Relaxed structures from a DFT study of Al(hfac)(CH3)2 adsorbed on Al-terminated θ-CuAl2(001)

They can include metastable forms and reference structures, such as a clean host or a free molecule. Learned potentials proposed many of the starting structures, and made any amorphous part.

A slab (Al81C7Cu30F6H7O2), relaxed in rev-vdW-DF2 with the first 60 atoms held:
133
Lattice="13.5152 0 0 0 13.5152 0 0 0 25" pbc="T T F"
Al 2.275 0.068 6
Al 5.474 0.428 6
Al 13.447 2.275 6
Al 3.131 2.635 6
Al 7.681 2.771 6
Al 10.88 3.131 6
Al 5.338 4.978 6
Al 8.537 5.338 6
Al 13.087 5.474 6
Al 2.771 5.834 6
Al 10.744 7.681 6
Al 0.428 8.041 6
Al 4.978 8.177 6
Al 8.177 8.537 6
Al 2.635 10.384 6
Al 5.834 10.744 6
Al 10.384 10.88 6
Al 0.068 11.24 6
Al 8.041 13.087 6
Al 11.24 13.447 6
Cu 0 0 7.218
Cu 9.461 1.352 7.218
Cu 5.406 2.703 7.218
Cu 1.352 4.055 7.218
Cu 10.812 5.406 7.218
Cu 6.758 6.758 7.218
Cu 2.703 8.109 7.218
Cu 12.164 9.461 7.218
Cu 8.109 10.812 7.218
Cu 4.055 12.164 7.218
Al 3.987 0.924 8.435
Al 7.186 1.284 8.435
Al 11.736 1.419 8.435
Al 1.419 1.779 8.435
Al 9.393 3.627 8.435
Al 12.591 3.987 8.435
Al 3.627 4.122 8.435
Al 6.826 4.482 8.435
Al 1.284 6.33 8.435
Al 4.482 6.69 8.435
Al 9.033 6.826 8.435
Al 12.232 7.186 8.435
Al 6.69 9.033 8.435
Al 9.889 9.393 8.435
Al 0.924 9.529 8.435
Al 4.122 9.889 8.435
Al 12.096 11.736 8.435
Al 1.779 12.096 8.435
Al 6.33 12.232 8.435
Al 9.529 12.591 8.435
Cu 0 0 9.653
Cu 9.461 1.352 9.653
Cu 5.406 2.703 9.653
Cu 1.352 4.055 9.653
Cu 10.812 5.406 9.653
Cu 6.758 6.758 9.653
Cu 2.703 8.109 9.653
Cu 12.164 9.461 9.653
Cu 8.109 10.812 9.653
Cu 4.055 12.164 9.653
Al 2.282 0.086 10.81
Al 5.51 0.412 10.796
Al 13.43 2.282 10.821
Al 3.118 2.626 10.804
Al 7.697 2.791 10.803
Al 10.896 3.129 10.812
Al 5.3 4.99 10.799
Al 8.541 5.33 10.818
Al 13.076 5.497 10.787
Al 10.76 7.704 10.844
Al 0.396 8.017 10.768
Al 4.985 8.194 10.808
Al 8.228 8.538 10.764
Al 2.592 10.386 10.788
Al 5.846 10.722 10.812
Al 10.4 10.875 10.803
Al 0.047 11.242 10.824
Al 11.249 13.41 10.759
Al 2.744 5.839 10.861
Al 8.057 13.078 10.854
Cu 9.472 1.331 12.134
Cu 5.406 2.704 12.113
Cu 1.322 4.09 12.148
Cu 6.75 6.756 12.116
Cu 2.683 8.091 12.133
Cu 12.141 9.502 12.094
Cu 4.06 12.146 12.124
Cu 10.821 5.462 12.156
Cu 8.177 10.818 12.159
Cu 0.009 13.493 12.152
Al 0.958 6.437 13.023
Al 9.04 7.015 12.974
Al 1.773 11.964 13.005
Al 9.855 12.522 12.978
Al 3.954 0.931 13.068
Al 7.169 1.241 13.074
Al 11.752 1.434 13.081
Al 1.472 1.787 13.077
Al 9.376 3.634 13.088
Al 12.548 3.95 13.089
Al 3.634 4.158 13.081
Al 6.885 4.459 13.06
Al 4.469 6.644 13.084
Al 6.724 9.039 13.093
Al 0.887 9.488 13.064
Al 4.201 9.842 13.057
Al 6.346 12.268 13.075
Al 11.982 7.393 13.405
Al 9.953 9.5 13.354
Al 12.346 11.646 13.421
O 10.487 9.391 15.202
C 11.494 8.339 15.337
O 12.444 11.197 15.323
H 8.578 12.048 15.253
C 13.256 10.126 15.693
H 9.762 13.286 15.749
C 12.802 8.845 15.776
F 9.771 6.758 15.866
F 1.518 11.706 15.957
C 9.364 12.285 15.99
H 13.488 8.105 16.196
F 11.846 6.226 16.348
C 10.965 7.265 16.279
F 1.98 9.581 16.288
Al 10.77 10.928 16.265
C 1.013 10.528 16.412
H 8.845 12.389 16.961
F 10.763 7.689 17.553
F 0.806 10.704 17.743
C 11.158 10.631 18.158
H 11.915 9.883 18.418
H 11.474 11.589 18.606
H 10.223 10.342 18.669

A slab (Al81C7Cu30F6H7O2), relaxed in rev-vdW-DF2 with the first 60 atoms held:
133
Lattice="13.5152 0 0 0 13.5152 0 0 0 25" pbc="T T F"
Al 2.275 0.068 6
Al 5.474 0.428 6
Al 13.447 2.275 6
Al 3.131 2.635 6
Al 7.681 2.771 6
Al 10.88 3.131 6
Al 5.338 4.978 6
Al 8.537 5.338 6
Al 13.087 5.474 6
Al 2.771 5.834 6
Al 10.744 7.681 6
Al 0.428 8.041 6
Al 4.978 8.177 6
Al 8.177 8.537 6
Al 2.635 10.384 6
Al 5.834 10.744 6
Al 10.384 10.88 6
Al 0.068 11.24 6
Al 8.041 13.087 6
Al 11.24 13.447 6
Cu 0 0 7.218
Cu 9.461 1.352 7.218
Cu 5.406 2.703 7.218
Cu 1.352 4.055 7.218
Cu 10.812 5.406 7.218
Cu 6.758 6.758 7.218
Cu 2.703 8.109 7.218
Cu 12.164 9.461 7.218
Cu 8.109 10.812 7.218
Cu 4.055 12.164 7.218
Al 3.987 0.924 8.435
Al 7.186 1.284 8.435
Al 11.736 1.419 8.435
Al 1.419 1.779 8.435
Al 9.393 3.627 8.435
Al 12.591 3.987 8.435
Al 3.627 4.122 8.435
Al 6.826 4.482 8.435
Al 1.284 6.33 8.435
Al 4.482 6.69 8.435
Al 9.033 6.826 8.435
Al 12.232 7.186 8.435
Al 6.69 9.033 8.435
Al 9.889 9.393 8.435
Al 0.924 9.529 8.435
Al 4.122 9.889 8.435
Al 12.096 11.736 8.435
Al 1.779 12.096 8.435
Al 6.33 12.232 8.435
Al 9.529 12.591 8.435
Cu 0 0 9.653
Cu 9.461 1.352 9.653
Cu 5.406 2.703 9.653
Cu 1.352 4.055 9.653
Cu 10.812 5.406 9.653
Cu 6.758 6.758 9.653
Cu 2.703 8.109 9.653
Cu 12.164 9.461 9.653
Cu 8.109 10.812 9.653
Cu 4.055 12.164 9.653
Al 2.264 0.09 10.812
Al 5.517 0.426 10.788
Al 13.397 2.274 10.764
Al 3.124 2.618 10.808
Al 7.714 2.795 10.768
Al 10.864 3.108 10.844
Al 8.548 5.315 10.787
Al 13.083 5.482 10.818
Al 2.809 5.822 10.799
Al 10.729 7.683 10.812
Al 0.412 8.021 10.803
Al 4.991 8.186 10.805
Al 8.195 8.53 10.821
Al 2.599 10.399 10.796
Al 5.827 10.726 10.81
Al 10.375 10.917 10.759
Al 8.062 13.086 10.824
Al 11.224 13.452 10.803
Al 5.366 4.973 10.861
Al 0.053 11.249 10.854
Cu 9.483 1.31 12.094
Cu 5.426 2.721 12.133
Cu 1.359 4.056 12.116
Cu 6.787 6.722 12.148
Cu 2.703 8.107 12.112
Cu 12.153 9.48 12.134
Cu 4.049 12.181 12.124
Cu 10.804 5.349 12.157
Cu 8.1 10.834 12.152
Cu 13.448 13.509 12.159
Al 12.584 3.795 12.975
Al 7.153 4.375 13.022
Al 11.769 11.805 12.978
Al 6.336 12.363 13.005
Al 3.908 0.97 13.057
Al 7.221 1.324 13.063
Al 1.385 1.773 13.092
Al 3.64 4.168 13.084
Al 1.225 6.353 13.06
Al 4.476 6.654 13.081
Al 9.077 6.863 13.089
Al 12.248 7.177 13.088
Al 6.637 9.024 13.077
Al 9.872 9.379 13.082
Al 0.94 9.57 13.074
Al 4.155 9.881 13.068
Al 1.763 12.059 13.075
Al 11.671 1.31 13.355
Al 9.645 3.417 13.408
Al 9.278 12.68 13.419
O 11.137 1.416 15.204
H 13.043 12.266 15.25
C 10.132 2.469 15.338
O 9.178 13.127 15.322
C 8.367 0.684 15.693
C 8.824 1.964 15.777
H 11.857 11.033 15.755
F 11.857 4.047 15.869
C 12.257 12.035 15.99
F 6.589 12.621 15.958
H 8.138 2.704 16.198
F 6.129 1.231 16.285
C 10.662 3.542 16.281
Al 10.852 13.393 16.265
C 7.095 0.284 16.411
F 9.783 4.582 16.35
H 12.778 11.935 16.961
F 10.863 3.118 17.556
F 7.301 0.11 17.742
C 10.463 0.168 18.158
H 9.713 0.922 18.421
H 10.137 12.726 18.6
H 11.4 0.446 18.671

A slab (Al81C7Cu30F6H7O2), relaxed in rev-vdW-DF2 with the first 60 atoms held:
133
Lattice="13.5152 0 0 0 13.5152 0 0 0 25" pbc="T T F"
Al 2.275 0.068 6
Al 5.474 0.428 6
Al 13.447 2.275 6
Al 3.131 2.635 6
Al 7.681 2.771 6
Al 10.88 3.131 6
Al 5.338 4.978 6
Al 8.537 5.338 6
Al 13.087 5.474 6
Al 2.771 5.834 6
Al 10.744 7.681 6
Al 0.428 8.041 6
Al 4.978 8.177 6
Al 8.177 8.537 6
Al 2.635 10.384 6
Al 5.834 10.744 6
Al 10.384 10.88 6
Al 0.068 11.24 6
Al 8.041 13.087 6
Al 11.24 13.447 6
Cu 0 0 7.218
Cu 9.461 1.352 7.218
Cu 5.406 2.703 7.218
Cu 1.352 4.055 7.218
Cu 10.812 5.406 7.218
Cu 6.758 6.758 7.218
Cu 2.703 8.109 7.218
Cu 12.164 9.461 7.218
Cu 8.109 10.812 7.218
Cu 4.055 12.164 7.218
Al 3.987 0.924 8.435
Al 7.186 1.284 8.435
Al 11.736 1.419 8.435
Al 1.419 1.779 8.435
Al 9.393 3.627 8.435
Al 12.591 3.987 8.435
Al 3.627 4.122 8.435
Al 6.826 4.482 8.435
Al 1.284 6.33 8.435
Al 4.482 6.69 8.435
Al 9.033 6.826 8.435
Al 12.232 7.186 8.435
Al 6.69 9.033 8.435
Al 9.889 9.393 8.435
Al 0.924 9.529 8.435
Al 4.122 9.889 8.435
Al 12.096 11.736 8.435
Al 1.779 12.096 8.435
Al 6.33 12.232 8.435
Al 9.529 12.591 8.435
Cu 0 0 9.653
Cu 9.461 1.352 9.653
Cu 5.406 2.703 9.653
Cu 1.352 4.055 9.653
Cu 10.812 5.406 9.653
Cu 6.758 6.758 9.653
Cu 2.703 8.109 9.653
Cu 12.164 9.461 9.653
Cu 8.109 10.812 9.653
Cu 4.055 12.164 9.653
Al 13.428 2.288 10.748
Al 2.301 0.144 10.842
Al 5.475 0.431 10.769
Al 7.682 2.803 10.796
Al 10.891 3.13 10.794
Al 5.301 4.954 10.8
Al 8.53 5.327 10.796
Al 13.106 5.526 10.777
Al 2.791 5.813 10.778
Al 10.731 7.689 10.818
Al 0.435 8.046 10.816
Al 8.182 8.517 10.815
Al 2.622 10.395 10.811
Al 5.819 10.695 10.775
Al 10.402 10.894 10.818
Al 0.093 11.243 10.807
Al 8.024 13.084 10.796
Al 11.247 13.423 10.803
Al 3.12 2.633 10.921
Al 4.975 8.155 10.854
Cu 0.043 0.031 12.135
Cu 9.481 1.352 12.121
Cu 1.347 4.076 12.089
Cu 10.808 5.434 12.117
Cu 6.703 6.741 12.141
Cu 2.728 8.098 12.13
Cu 12.17 9.463 12.128
Cu 8.146 10.79 12.114
Cu 4.053 12.201 12.135
Cu 5.346 2.692 12.191
Al 7.235 1.208 13.016
Al 12.549 3.987 13.001
Al 6.881 4.464 13.043
Al 4.364 6.375 13.044
Al 6.391 12.171 13.047
Al 11.746 1.474 13.052
Al 9.356 3.656 13.075
Al 1.3 6.335 13.094
Al 8.993 6.829 13.099
Al 12.33 7.166 13.066
Al 6.65 9.05 13.086
Al 9.879 9.295 13.07
Al 0.947 9.568 13.095
Al 4.175 9.882 13.065
Al 12.113 11.743 13.102
Al 1.773 12.05 13.06
Al 9.622 12.562 13.069
Al 1.031 1.965 13.257
Al 4.591 0.696 13.434
Al 3.425 3.901 13.451
C 1.769 2.258 15.241
O 2.985 3.074 15.157
O 4.33 0.803 15.331
H 5.829 4.49 15.391
H 6.834 3.014 15.482
F 0.479 4.246 15.654
C 3.139 0.212 15.764
C 1.978 0.895 15.771
F 4.116 11.552 15.781
C 6.016 3.567 15.971
C 0.783 3.008 16.134
H 1.096 0.399 16.182
F 13.131 2.319 16.257
Al 4.395 2.497 16.278
C 3.327 12.416 16.479
F 2.146 11.8 16.713
H 6.396 3.894 16.954
F 1.251 3.21 17.394
F 3.943 12.592 17.677
C 3.996 2.216 18.17
H 3.112 1.62 18.426
H 4.868 1.738 18.647
H 3.876 3.201 18.652

A slab (Al81C7Cu30F6H7O2), relaxed in rev-vdW-DF2 with the first 60 atoms held:
133
Lattice="13.5152 0 0 0 13.5152 0 0 0 25" pbc="T T F"
Al 2.275 0.068 6
Al 5.474 0.428 6
Al 13.447 2.275 6
Al 3.131 2.635 6
Al 7.681 2.771 6
Al 10.88 3.131 6
Al 5.338 4.978 6
Al 8.537 5.338 6
Al 13.087 5.474 6
Al 2.771 5.834 6
Al 10.744 7.681 6
Al 0.428 8.041 6
Al 4.978 8.177 6
Al 8.177 8.537 6
Al 2.635 10.384 6
Al 5.834 10.744 6
Al 10.384 10.88 6
Al 0.068 11.24 6
Al 8.041 13.087 6
Al 11.24 13.447 6
Cu 0 0 7.218
Cu 9.461 1.352 7.218
Cu 5.406 2.703 7.218
Cu 1.352 4.055 7.218
Cu 10.812 5.406 7.218
Cu 6.758 6.758 7.218
Cu 2.703 8.109 7.218
Cu 12.164 9.461 7.218
Cu 8.109 10.812 7.218
Cu 4.055 12.164 7.218
Al 3.987 0.924 8.435
Al 7.186 1.284 8.435
Al 11.736 1.419 8.435
Al 1.419 1.779 8.435
Al 9.393 3.627 8.435
Al 12.591 3.987 8.435
Al 3.627 4.122 8.435
Al 6.826 4.482 8.435
Al 1.284 6.33 8.435
Al 4.482 6.69 8.435
Al 9.033 6.826 8.435
Al 12.232 7.186 8.435
Al 6.69 9.033 8.435
Al 9.889 9.393 8.435
Al 0.924 9.529 8.435
Al 4.122 9.889 8.435
Al 12.096 11.736 8.435
Al 1.779 12.096 8.435
Al 6.33 12.232 8.435
Al 9.529 12.591 8.435
Cu 0 0 9.653
Cu 9.461 1.352 9.653
Cu 5.406 2.703 9.653
Cu 1.352 4.055 9.653
Cu 10.812 5.406 9.653
Cu 6.758 6.758 9.653
Cu 2.703 8.109 9.653
Cu 12.164 9.461 9.653
Cu 8.109 10.812 9.653
Cu 4.055 12.164 9.653
Al 0.405 7.983 10.71
Al 2.274 0.053 10.835
Al 5.507 0.396 10.785
Al 13.423 2.274 10.82
Al 3.142 2.608 10.762
Al 7.696 2.791 10.813
Al 10.892 3.137 10.789
Al 5.345 4.983 10.813
Al 8.534 5.336 10.817
Al 13.074 5.476 10.798
Al 2.825 5.821 10.79
Al 10.717 7.704 10.807
Al 4.991 8.2 10.804
Al 8.171 8.542 10.832
Al 5.815 10.72 10.803
Al 10.389 10.905 10.795
Al 8.035 13.079 10.815
Al 11.243 13.42 10.821
Al 2.639 10.37 10.898
Al 0.103 11.241 10.902
Cu 9.435 1.35 12.111
Cu 5.442 2.712 12.106
Cu 1.357 4.084 12.103
Cu 10.807 5.427 12.115
Cu 6.771 6.769 12.125
Cu 2.752 8.089 12.085
Cu 12.168 9.501 12.137
Cu 8.096 10.808 12.112
Cu 4.034 12.109 12.151
Cu 0.001 13.497 12.282
Al 4.049 0.932 13.042
Al 11.681 1.557 13.037
Al 1.611 1.842 12.982
Al 1.222 6.359 13
Al 0.898 9.334 13.009
Al 7.15 1.179 13.06
Al 9.37 3.643 13.083
Al 12.585 3.995 13.087
Al 3.657 4.149 13.077
Al 6.885 4.483 13.089
Al 4.498 6.644 13.087
Al 9.057 6.901 13.085
Al 12.259 7.191 13.072
Al 6.551 9.079 13.067
Al 9.869 9.39 13.091
Al 6.312 12.204 13.116
Al 9.593 12.567 13.058
Al 1.861 12.132 13.237
Al 12.034 11.686 13.29
Al 4.067 9.85 13.383
O 1.528 10.503 14.306
Al 13.408 13.442 14.873
C 2.767 10.201 15.047
O 1.732 12.998 14.967
H 12.315 10.646 15.257
F 1.895 7.979 15.428
C 12.495 11.694 15.565
C 3.186 11.34 15.893
C 2.66 12.574 15.896
C 2.492 9.055 16.015
H 11.847 1.555 16.148
H 13.493 2.218 16.095
H 11.601 12.028 16.11
F 3.587 1.234 16.19
C 12.913 1.288 16.204
H 13.329 11.567 16.286
F 3.647 8.622 16.578
H 3.979 11.126 16.611
C 3.122 0.13 16.846
F 1.658 9.408 17.038
H 13.105 0.883 17.212
F 2.102 0.563 17.636
F 4.111 13.214 17.657
